Relaxed structures from a DFT study of Bi on Sn's site in free-standing monolayer 1T-SnS2

They can include metastable forms and reference structures, such as a clean host or a free molecule. Learned potentials proposed many of the starting structures, and made any amorphous part.

A slab (BiS128Sn63, charge +1), relaxed in r2SCAN+rVV10:
192
Lattice="29.2413 0 0 -14.6207 25.3237 0 0 0 19" pbc="T T F"
S 1.864 1.08 8
S 5.491 1.062 8.015
S 9.146 1.058 8.027
S 12.8 1.057 8.043
S 23.747 1.061 8.047
S 27.368 1.08 8.014
S -0.004 4.216 8.05
S 3.661 4.228 8.023
S 7.317 4.226 8.026
S 10.972 4.224 8.037
S 25.574 4.226 8.045
S 1.826 7.386 8.048
S 5.486 7.392 8.037
S 9.143 7.39 8.039
S 12.797 7.388 8.047
S 7.312 10.555 8.047
S 10.968 10.552 8.048
S 12.793 13.713 8.046
S 16.448 13.711 8.045
S 20.104 13.711 8.048
S -7.309 16.878 8.041
S -3.653 16.88 8.049
S 10.963 16.878 8.047
S 14.619 16.875 8.036
S 18.276 16.874 8.035
S -9.141 20.045 8.032
S -5.481 20.046 8.038
S -1.824 20.047 8.049
S 12.789 20.038 8.033
S 16.446 20.036 8.022
S -10.973 23.216 8.032
S -7.31 23.215 8.029
S -3.651 23.213 8.038
S 14.616 23.167 8.004
S 16.451 1.057 8.056
S 20.099 1.058 8.059
S 14.625 4.223 8.051
S 18.275 4.223 8.059
S 21.925 4.224 8.057
S -1.832 7.384 8.056
S 16.45 7.386 8.056
S 20.101 7.386 8.059
S 23.753 7.389 8.057
S 14.622 10.549 8.05
S 18.276 10.548 8.054
S 21.929 10.55 8.057
S -3.657 10.55 8.058
S -0.002 10.551 8.056
S 3.654 10.554 8.051
S -5.482 13.713 8.053
S -1.827 13.715 8.057
S 1.827 13.717 8.058
S 5.483 13.718 8.056
S 9.138 13.716 8.051
S 0.002 16.882 8.057
S 3.656 16.883 8.06
S 7.31 16.883 8.058
S 1.83 20.048 8.059
S 5.484 20.05 8.062
S 9.139 20.049 8.057
S 0.004 23.214 8.051
S 3.657 23.215 8.061
S 7.311 23.217 8.062
S 10.967 23.218 8.056
Bi 0 0 9.499
Sn 3.711 0 9.488
Sn 7.335 0 9.49
Sn 10.976 0 9.502
Sn 14.621 0 9.518
Sn 18.266 0 9.527
Sn 21.906 0 9.526
Sn 25.53 0 9.515
Sn -1.855 3.214 9.511
Sn 1.856 3.214 9.498
Sn 5.503 3.177 9.487
Sn 9.15 3.17 9.496
Sn 12.797 3.167 9.511
Sn 16.445 3.167 9.524
Sn 20.092 3.17 9.526
Sn 23.739 3.177 9.519
Sn 7.32 6.339 9.5
Sn 10.97 6.334 9.508
Sn 14.621 6.332 9.519
Sn 18.271 6.334 9.526
Sn 21.922 6.339 9.526
Sn -3.668 6.353 9.522
Sn 0 6.354 9.517
Sn 3.668 6.353 9.504
Sn -5.488 9.505 9.526
Sn -1.83 9.509 9.525
Sn 1.83 9.509 9.519
Sn 5.488 9.505 9.513
Sn 9.141 9.499 9.512
Sn 12.794 9.496 9.516
Sn 16.447 9.496 9.522
Sn 20.1 9.499 9.525
Sn -7.31 12.662 9.52
Sn -3.655 12.666 9.524
Sn 0 12.668 9.525
Sn 3.655 12.666 9.523
Sn 7.31 12.662 9.519
Sn 10.965 12.658 9.516
Sn 14.621 12.656 9.515
Sn 18.276 12.658 9.517
Sn -9.133 15.818 9.508
Sn -5.479 15.825 9.515
Sn -1.826 15.828 9.522
Sn 1.826 15.828 9.526
Sn 5.479 15.825 9.526
Sn 9.133 15.818 9.52
Sn 12.791 15.815 9.51
Sn 16.45 15.815 9.505
Sn -10.953 18.971 9.497
Sn -7.301 18.985 9.503
Sn -3.65 18.99 9.511
Sn 0 18.991 9.522
Sn 3.65 18.99 9.528
Sn 7.301 18.985 9.527
Sn 10.953 18.971 9.514
Sn 14.621 18.97 9.497
Sn -12.765 22.11 9.492
Sn -9.118 22.147 9.494
Sn 9.118 22.147 9.525
Sn 12.765 22.11 9.506
Sn -5.471 22.154 9.5
Sn -1.824 22.156 9.512
Sn 1.824 22.156 9.525
Sn 5.471 22.154 9.53
S 3.65 2.104 10.949
S 7.305 2.105 10.955
S 10.96 2.108 10.969
S 14.616 2.109 10.984
S 18.275 2.109 10.993
S 21.936 2.107 10.989
S 25.598 2.105 10.973
S 0.005 2.154 10.996
S -1.823 5.282 10.989
S 1.83 5.281 10.978
S 5.479 5.271 10.962
S 9.133 5.271 10.968
S 12.789 5.274 10.98
S 16.446 5.275 10.99
S 20.106 5.275 10.994
S 23.765 5.274 10.988
S -3.654 8.445 10.993
S 0.002 8.444 10.988
S 3.657 8.441 10.98
S 7.309 8.437 10.975
S 10.963 8.439 10.979
S 14.619 8.441 10.986
S 18.275 8.442 10.992
S 21.932 8.442 10.993
S -5.483 11.61 10.991
S -1.827 11.609 10.992
S 1.828 11.607 10.99
S 5.483 11.605 10.986
S 9.138 11.605 10.983
S 12.793 11.608 10.983
S 16.448 11.61 10.985
S 20.103 11.61 10.988
S -7.31 14.776 10.982
S -3.656 14.775 10.987
S -0.001 14.773 10.992
S 3.654 14.772 10.993
S 7.31 14.771 10.989
S 10.967 14.774 10.982
S 14.622 14.778 10.977
S 18.276 14.777 10.977
S -9.136 17.94 10.97
S -5.483 17.94 10.977
S -1.83 17.939 10.986
S 1.825 17.938 10.993
S 5.481 17.936 10.995
S 9.138 17.936 10.988
S 12.796 17.944 10.972
S 16.451 17.945 10.964
S -10.957 21.102 10.966
S -7.309 21.103 10.966
S -3.658 21.104 10.975
S -0.004 21.103 10.987
S 3.652 21.102 10.995
S 7.309 21.101 10.995
S 10.962 21.1 10.987
S 14.625 21.113 10.956
S -12.75 24.245 10.986
S 12.759 24.245 11
S -9.131 24.264 10.962
S -5.483 24.267 10.965
S -1.832 24.268 10.978
S 1.823 24.268 10.991
S 5.48 24.267 10.996
S 9.134 24.263 10.995

A slab (BiS72Sn35, net moment 1 μB), relaxed in rev-vdW-DF2:
108
Lattice="22.0974 0 0 -11.0487 19.1369 0 0 0 19" pbc="T T F"
S 1.956 1.128 7.976
S 5.548 1.066 8.027
S 9.212 1.063 8.02
S 12.88 1.063 8.011
S 16.549 1.065 8.006
S 20.148 1.127 7.964
S 0.003 4.264 8.014
S 3.699 4.271 8.025
S 7.368 4.254 8.023
S 11.046 4.253 8.014
S 14.726 4.255 8.009
S 18.402 4.272 8.009
S 5.528 7.447 8.021
S 9.206 7.441 8.017
S 12.888 7.443 8.012
S 16.569 7.45 8.012
S -1.84 7.452 8.015
S 1.844 7.45 8.02
S -3.681 10.634 8.021
S 0 10.635 8.023
S 3.681 10.631 8.02
S 7.362 10.623 8.017
S 11.048 10.627 8.017
S 14.735 10.626 8.018
S -5.518 13.817 8.023
S -1.84 13.82 8.024
S 1.838 13.818 8.02
S 5.517 13.813 8.012
S 9.199 13.797 8.015
S 12.901 13.799 8.021
S 11.051 16.881 7.97
S -7.355 17.006 8.023
S -3.677 17.008 8.024
S -0.002 17.008 8.019
S 3.673 17.005 8.01
S 7.357 17.003 8.006
Bi 0 -0.001 9.499
Sn 3.717 0 9.511
Sn 7.381 0 9.511
Sn 11.049 0 9.503
Sn 14.716 -0.001 9.493
Sn 18.38 0 9.49
Sn -1.859 3.219 9.494
Sn 1.859 3.219 9.506
Sn 5.533 3.194 9.515
Sn 9.21 3.191 9.506
Sn 12.887 3.191 9.497
Sn 16.565 3.194 9.495
Sn -3.69 6.392 9.497
Sn 0 6.388 9.5
Sn 3.691 6.392 9.509
Sn 7.369 6.38 9.508
Sn 11.049 6.379 9.499
Sn 14.729 6.38 9.497
Sn -5.524 9.568 9.503
Sn -1.841 9.572 9.506
Sn 1.841 9.572 9.507
Sn 5.524 9.568 9.506
Sn 9.207 9.565 9.504
Sn 12.89 9.565 9.502
Sn -7.358 12.744 9.507
Sn 7.358 12.744 9.5
Sn 11.049 12.748 9.507
Sn -3.68 12.756 9.509
Sn 0 12.758 9.509
Sn 3.68 12.756 9.503
Sn -9.19 15.917 9.506
Sn -5.516 15.943 9.508
Sn -1.839 15.946 9.508
Sn 1.838 15.945 9.501
Sn 5.516 15.942 9.491
Sn 9.19 15.917 9.496
S 3.69 2.132 10.997
S 7.375 2.13 10.997
S 11.052 2.127 10.987
S 14.726 2.129 10.98
S 18.404 2.13 10.978
S -0.004 2.253 11.03
S -1.852 5.335 10.983
S 1.849 5.337 10.991
S 5.531 5.322 10.996
S 9.212 5.317 10.989
S 12.89 5.316 10.982
S 16.567 5.318 10.981
S -3.686 8.509 10.988
S -0.001 8.509 10.991
S 3.686 8.513 10.994
S 7.368 8.505 10.991
S 11.049 8.502 10.986
S 14.731 8.502 10.986
S -5.52 11.687 10.993
S -1.84 11.694 10.995
S 1.842 11.696 10.993
S 5.521 11.691 10.99
S 9.205 11.687 10.989
S 12.89 11.685 10.991
S -7.354 14.865 10.994
S -3.678 14.882 10.995
S 0.002 14.884 10.993
S 3.681 14.884 10.985
S 7.351 14.867 10.981
S 11.046 14.874 10.989
S -9.1 18.01 11.036
S 9.094 18.01 11.024
S -5.502 18.071 10.997
S -1.832 18.073 10.994
S 1.837 18.073 10.986
S 5.502 18.072 10.976

A slab (BiS128Sn63, net moment 1 μB), relaxed in r2SCAN+rVV10:
192
Lattice="29.2413 0 0 -14.6207 25.3237 0 0 0 19" pbc="T T F"
S 1.93 1.118 7.978
S 5.503 1.06 8.002
S 9.153 1.062 7.996
S 12.805 1.064 8.011
S 16.454 1.064 8.037
S 27.293 1.119 8.005
S -0.009 4.226 8.025
S 3.667 4.239 8.009
S 7.319 4.226 8.007
S 10.976 4.227 8.018
S 14.629 4.226 8.04
S -1.839 7.387 8.018
S 1.826 7.39 8.001
S 5.493 7.394 8.001
S 9.148 7.39 8.017
S 12.802 7.389 8.037
S 23.743 7.388 8.043
S -3.665 10.546 8.006
S -0.004 10.55 7.99
S 14.624 10.548 8.045
S 18.273 10.545 8.045
S 21.921 10.545 8.03
S 3.66 10.553 7.99
S 7.321 10.554 8.007
S 10.974 10.552 8.03
S -5.491 13.708 7.995
S -1.831 13.713 7.979
S 1.831 13.717 7.979
S 5.491 13.718 7.996
S 9.145 13.715 8.021
S 12.796 13.713 8.039
S 16.445 13.709 8.037
S 20.097 13.705 8.018
S -7.316 16.873 7.989
S -3.657 16.878 7.973
S 0.003 16.884 7.973
S 3.662 16.886 7.991
S 7.316 16.883 8.017
S 10.965 16.873 8.036
S 14.617 16.874 8.038
S 18.272 16.866 8.016
S -9.14 20.039 7.993
S -5.482 20.045 7.975
S 9.135 20.046 8.038
S 12.78 20.026 8.044
S 16.449 20.022 8.025
S -1.822 20.051 7.975
S 1.834 20.054 7.994
S 5.487 20.053 8.019
S 14.612 23.084 7.993
S -10.965 23.207 8.007
S -7.305 23.213 7.985
S -3.647 23.219 7.983
S 0.009 23.222 8.001
S 3.659 23.222 8.028
S 7.305 23.218 8.048
S 20.096 1.062 8.058
S 23.731 1.06 8.064
S 18.277 4.224 8.061
S 21.923 4.222 8.067
S 25.562 4.236 8.052
S 16.451 7.386 8.054
S 20.098 7.383 8.058
S 10.954 23.211 8.052
Sn 0 12.665 9.445
Sn -5.481 15.826 9.448
Sn -1.827 15.828 9.437
Sn 1.827 15.828 9.443
Sn -7.305 18.988 9.448
Sn -3.652 18.991 9.435
Sn 0 18.992 9.443
Sn -5.476 22.156 9.442
Sn -1.825 22.157 9.449
Bi 0 0 9.507
Sn 3.691 0 9.476
Sn 7.33 0 9.458
Sn 10.974 0 9.461
Sn 14.621 0 9.483
Sn 18.267 0 9.511
Sn 21.911 0 9.528
Sn 25.55 0 9.525
Sn -1.846 3.197 9.511
Sn 1.846 3.197 9.485
Sn 5.493 3.171 9.474
Sn 9.144 3.168 9.473
Sn 12.795 3.167 9.491
Sn 16.446 3.167 9.516
Sn 20.097 3.168 9.534
Sn 23.748 3.172 9.535
Sn -3.665 6.348 9.506
Sn 0 6.343 9.477
Sn 3.665 6.348 9.469
Sn 7.316 6.335 9.475
Sn 10.969 6.333 9.491
Sn 14.621 6.332 9.514
Sn 18.273 6.332 9.529
Sn 21.925 6.335 9.528
Sn -5.487 9.504 9.494
Sn -1.829 9.503 9.469
Sn 1.829 9.503 9.456
Sn 5.487 9.503 9.464
Sn 9.14 9.497 9.485
Sn 12.794 9.496 9.507
Sn 16.447 9.496 9.518
Sn 20.101 9.497 9.515
Sn -7.31 12.662 9.48
Sn -3.655 12.664 9.456
Sn 3.655 12.664 9.451
Sn 7.31 12.662 9.474
Sn 10.965 12.659 9.499
Sn 14.62 12.658 9.51
Sn 18.276 12.659 9.502
Sn -9.134 15.82 9.473
Sn 5.481 15.826 9.466
Sn 9.134 15.82 9.493
Sn 12.792 15.82 9.508
Sn 16.449 15.82 9.499
Sn -10.956 18.975 9.477
Sn 3.652 18.991 9.466
Sn 7.305 18.988 9.491
Sn 10.956 18.976 9.509
Sn 14.621 18.98 9.508
Sn -12.775 22.126 9.49
Sn 12.776 22.127 9.514
Sn -9.127 22.152 9.455
Sn 1.825 22.157 9.473
Sn 5.476 22.156 9.499
Sn 9.128 22.152 9.512
S 3.672 2.116 10.945
S 7.321 2.109 10.934
S 10.964 2.104 10.941
S 1.843 5.305 10.943
S 5.49 5.283 10.938
S 9.137 5.275 10.946
S 7.307 8.445 10.941
S 0.005 8.457 10.934
S 3.659 8.457 10.93
S -5.476 11.62 10.944
S -1.823 11.619 10.923
S 1.826 11.615 10.917
S 5.477 11.611 10.929
S -7.299 14.777 10.934
S -3.65 14.778 10.913
S -0.002 14.776 10.907
S 3.647 14.771 10.919
S 7.298 14.767 10.944
S -9.12 17.931 10.933
S -5.474 17.938 10.909
S -1.828 17.936 10.904
S 1.819 17.932 10.917
S 5.47 17.93 10.941
S -10.938 21.083 10.94
S -7.297 21.098 10.914
S -3.653 21.097 10.908
S -0.008 21.095 10.921
S 3.642 21.093 10.946
S -9.105 24.262 10.929
S -5.47 24.261 10.92
S -1.831 24.259 10.931
S 14.612 2.103 10.963
S 18.264 2.106 10.988
S 21.921 2.111 11
S 25.582 2.119 10.992
S 0.01 2.244 11.012
S -1.829 5.308 10.965
S 12.787 5.272 10.965
S 16.44 5.275 10.987
S 20.098 5.281 10.997
S 23.757 5.29 10.99
S 10.96 8.44 10.961
S 14.616 8.442 10.98
S 18.275 8.447 10.988
S -3.652 8.463 10.957
S 21.934 8.454 10.979
S 9.13 11.605 10.953
S 12.789 11.605 10.972
S 16.45 11.609 10.977
S 20.11 11.615 10.966
S 10.958 14.766 10.967
S 14.623 14.768 10.972
S 18.286 14.773 10.958
S 9.124 17.923 10.965
S 12.792 17.926 10.975
S 16.46 17.929 10.961
S 7.297 21.092 10.968
S 10.95 21.079 10.979
S 14.629 21.091 10.971
S -12.669 24.203 11.001
S 12.687 24.202 11.027
S 1.814 24.258 10.956
S 5.463 24.259 10.98
S 9.112 24.261 10.989

A slab (BiS72Sn35, charge -1), relaxed in rev-vdW-DF2:
108
Lattice="22.0974 0 0 -11.0487 19.1369 0 0 0 19" pbc="T T F"
S 5.561 1.068 8.035
S 9.22 1.071 8.031
S 12.877 1.071 8.028
S 16.538 1.068 8.028
S 2.019 1.166 7.959
S 20.081 1.167 7.955
S 0.002 4.276 8.008
S 3.705 4.283 8.037
S 7.373 4.258 8.046
S 11.048 4.255 8.046
S 14.724 4.258 8.041
S 18.394 4.283 8.032
S 5.537 7.449 8.034
S 9.209 7.44 8.047
S 12.888 7.441 8.045
S -1.842 7.457 8.011
S 1.844 7.456 8.013
S 16.562 7.45 8.031
S -3.685 10.63 8.013
S 0.001 10.635 8.007
S 3.686 10.629 8.013
S 7.365 10.616 8.029
S 11.049 10.622 8.041
S 14.733 10.617 8.029
S -5.512 13.812 8.008
S -1.838 13.819 8.005
S 1.838 13.818 8.004
S 5.513 13.811 8.005
S 9.194 13.787 8.028
S 12.906 13.788 8.03
S 11.05 16.808 7.954
S -7.346 17.001 8.005
S -3.669 17.006 8.009
S -0.001 17.014 8.01
S 3.669 17.005 8.004
S 7.347 17 8
Bi 0 0.001 9.497
Sn 3.698 0 9.505
Sn 7.377 0 9.509
Sn 11.049 0 9.508
Sn 14.721 0 9.503
Sn 18.4 0 9.499
Sn -1.848 3.202 9.504
Sn 1.849 3.202 9.507
Sn 5.524 3.189 9.53
Sn 9.207 3.19 9.531
Sn 12.891 3.19 9.527
Sn 16.574 3.189 9.523
Sn -3.688 6.389 9.509
Sn 0.001 6.378 9.492
Sn 3.689 6.389 9.513
Sn 7.366 6.379 9.532
Sn 11.049 6.379 9.533
Sn 14.732 6.379 9.528
Sn -5.524 9.569 9.51
Sn -1.841 9.568 9.492
Sn 1.842 9.568 9.493
Sn 5.525 9.569 9.511
Sn 9.208 9.569 9.528
Sn 12.89 9.569 9.528
Sn -7.36 12.748 9.506
Sn 7.361 12.748 9.504
Sn -3.682 12.759 9.49
Sn 0.001 12.758 9.488
Sn 3.684 12.758 9.488
Sn 11.049 12.759 9.522
Sn -9.2 15.935 9.501
Sn -5.525 15.948 9.488
Sn -1.841 15.947 9.489
Sn 1.842 15.947 9.487
Sn 5.526 15.948 9.483
Sn 9.201 15.935 9.498
S 3.7 2.135 11.007
S 7.379 2.131 11.01
S 11.05 2.123 11.007
S 14.72 2.131 11.005
S 18.398 2.135 11.001
S 0 2.322 11.046
S -1.855 5.345 10.982
S 1.855 5.346 10.984
S 5.536 5.324 11.012
S 9.212 5.318 11.016
S 12.889 5.317 11.013
S 16.563 5.323 11.007
S -3.683 8.519 10.989
S 0 8.513 10.978
S 3.684 8.52 10.991
S 7.364 8.508 11.009
S 11.05 8.503 11.013
S 14.735 8.507 11.007
S -5.513 11.688 10.988
S -1.839 11.697 10.975
S 1.841 11.697 10.974
S 5.514 11.69 10.986
S 9.206 11.683 11.005
S 12.892 11.682 11.005
S -7.347 14.858 10.979
S -3.676 14.881 10.975
S 0.001 14.883 10.972
S 3.678 14.882 10.971
S 7.347 14.858 10.975
S 11.048 14.865 11
S -9.037 17.975 11.045
S 9.036 17.975 11.041
S -5.491 18.07 10.981
S -1.829 18.067 10.987
S 1.831 18.067 10.984
S 5.492 18.07 10.975

A slab (BiS128Sn63, charge -1), relaxed in r2SCAN+rVV10:
192
Lattice="29.2413 0 0 -14.6207 25.3237 0 0 0 19" pbc="T T F"
S 5.529 1.056 8.046
S 9.163 1.058 8.044
S 12.801 1.059 8.046
S 16.441 1.06 8.047
S 20.078 1.061 8.045
S 23.713 1.058 8.047
S 2.009 1.155 7.97
S 27.233 1.157 7.97
S 0 4.246 8.008
S 7.325 4.224 8.042
S 10.974 4.223 8.049
S 3.682 4.253 8.032
S 25.558 4.255 8.038
S -1.835 7.408 8.006
S 1.832 7.407 8.002
S 5.501 7.402 8.02
S 9.148 7.388 8.038
S 23.739 7.403 8.032
S 10.973 10.55 8.04
S -3.665 10.562 8.015
S -0.002 10.566 8.001
S 3.662 10.561 8.004
S 7.321 10.556 8.02
S 21.921 10.557 8.037
S -5.488 13.719 8.026
S -1.831 13.724 8.009
S 1.828 13.724 8.002
S 5.486 13.719 8.01
S 9.142 13.711 8.028
S 12.797 13.711 8.048
S 20.102 13.71 8.045
S -7.308 16.874 8.035
S -3.655 16.883 8.021
S -0.002 16.886 8.011
S 3.653 16.883 8.009
S 7.308 16.875 8.018
S 10.962 16.861 8.039
S -9.121 20.032 8.035
S -5.473 20.043 8.03
S -1.826 20.05 8.024
S 5.472 20.044 8.019
S 9.123 20.034 8.024
S 1.823 20.05 8.02
S 14.622 23.001 7.978
S -10.94 23.197 8.028
S -7.288 23.205 8.032
S -3.644 23.214 8.036
S -0.001 23.217 8.035
S 3.644 23.216 8.031
S 7.289 23.207 8.026
S 10.942 23.199 8.023
S 14.622 4.223 8.054
S 18.269 4.224 8.056
S 21.916 4.227 8.05
S 12.799 7.386 8.05
S 16.447 7.387 8.056
S 20.095 7.389 8.051
S 14.623 10.549 8.053
S 18.272 10.55 8.053
S 16.449 13.711 8.055
S 14.623 16.869 8.057
S 18.283 16.86 8.05
S 12.776 20.007 8.051
S 16.469 20.006 8.056
Bi 0 0 9.498
Sn 3.672 0 9.502
Sn 7.327 0 9.506
Sn 10.973 0 9.509
Sn 14.621 0 9.511
Sn 18.268 0 9.509
Sn 21.915 0 9.505
Sn 25.57 0.001 9.501
Sn -1.836 3.181 9.492
Sn 1.836 3.181 9.491
Sn 5.484 3.166 9.51
Sn 9.14 3.167 9.514
Sn 12.795 3.166 9.518
Sn 16.447 3.166 9.521
Sn 20.101 3.166 9.521
Sn 23.758 3.166 9.515
Sn -3.663 6.346 9.489
Sn 0 6.333 9.467
Sn 3.664 6.346 9.482
Sn 7.312 6.332 9.502
Sn 10.967 6.332 9.513
Sn 14.621 6.331 9.522
Sn 18.275 6.331 9.522
Sn 21.929 6.332 9.514
Sn -5.486 9.503 9.494
Sn -1.828 9.499 9.469
Sn 1.828 9.499 9.464
Sn 5.487 9.503 9.479
Sn 9.139 9.497 9.499
Sn 12.794 9.496 9.515
Sn 16.448 9.496 9.522
Sn 20.102 9.497 9.516
Sn -7.31 12.662 9.503
Sn -3.655 12.664 9.481
Sn 0 12.664 9.468
Sn 3.655 12.663 9.469
Sn 7.311 12.662 9.484
Sn 10.966 12.66 9.506
Sn 14.621 12.66 9.519
Sn 18.276 12.66 9.519
Sn -9.134 15.821 9.511
Sn -5.481 15.827 9.493
Sn -1.827 15.828 9.478
Sn 1.828 15.828 9.472
Sn 5.482 15.827 9.477
Sn 9.134 15.821 9.494
Sn 12.793 15.825 9.518
Sn 16.449 15.825 9.524
Sn -10.957 18.978 9.514
Sn -7.308 18.991 9.498
Sn -3.654 18.992 9.491
Sn 0 18.993 9.483
Sn 3.654 18.992 9.481
Sn 7.309 18.992 9.484
Sn 10.957 18.978 9.504
Sn 14.621 18.991 9.526
Sn -12.785 22.143 9.508
Sn 12.785 22.143 9.505
Sn -9.136 22.158 9.496
Sn -5.48 22.158 9.498
Sn -1.826 22.158 9.498
Sn 1.827 22.158 9.494
Sn 5.481 22.158 9.49
Sn 9.137 22.158 9.488
S -1.844 5.319 10.943
S 1.847 5.319 10.939
S 0.002 8.456 10.932
S 3.661 8.466 10.941
S -1.824 11.613 10.938
S 1.828 11.613 10.932
S 5.481 11.614 10.944
S 0.002 14.772 10.938
S 3.652 14.771 10.938
S 1.827 17.933 10.944
S 5.476 17.931 10.946
S 3.678 2.128 10.976
S 7.33 2.121 10.978
S 10.975 2.112 10.981
S 14.62 2.11 10.984
S 18.266 2.11 10.984
S 21.912 2.118 10.982
S 25.565 2.127 10.978
S 0.001 2.321 11.02
S 5.498 5.294 10.965
S 9.146 5.285 10.975
S 12.794 5.279 10.984
S 16.445 5.278 10.989
S 20.095 5.283 10.985
S 23.746 5.293 10.974
S 10.965 8.445 10.975
S 14.619 8.442 10.987
S 18.274 8.444 10.987
S -3.658 8.465 10.95
S 7.312 8.453 10.959
S 21.93 8.452 10.974
S -5.478 11.614 10.959
S 9.133 11.607 10.962
S 12.789 11.603 10.98
S 16.448 11.602 10.987
S 20.107 11.607 10.979
S -7.3 14.766 10.969
S -3.648 14.772 10.95
S 7.301 14.766 10.951
S 10.956 14.761 10.972
S 14.618 14.758 10.986
S 18.282 14.761 10.985
S -9.121 17.919 10.975
S -5.474 17.932 10.96
S -1.823 17.933 10.95
S 9.12 17.918 10.961
S 12.786 17.914 10.984
S 16.452 17.915 10.99
S -10.941 21.068 10.967
S -7.298 21.097 10.964
S -3.648 21.098 10.962
S 0.002 21.096 10.958
S 3.65 21.096 10.955
S 7.298 21.094 10.954
S 10.94 21.067 10.96
S 14.62 21.076 10.989
S -12.616 24.169 11.03
S 12.616 24.168 11.028
S -9.095 24.268 10.962
S -5.46 24.265 10.972
S -1.82 24.264 10.973
S 1.821 24.263 10.972
S 5.461 24.262 10.968
S 9.095 24.265 10.959
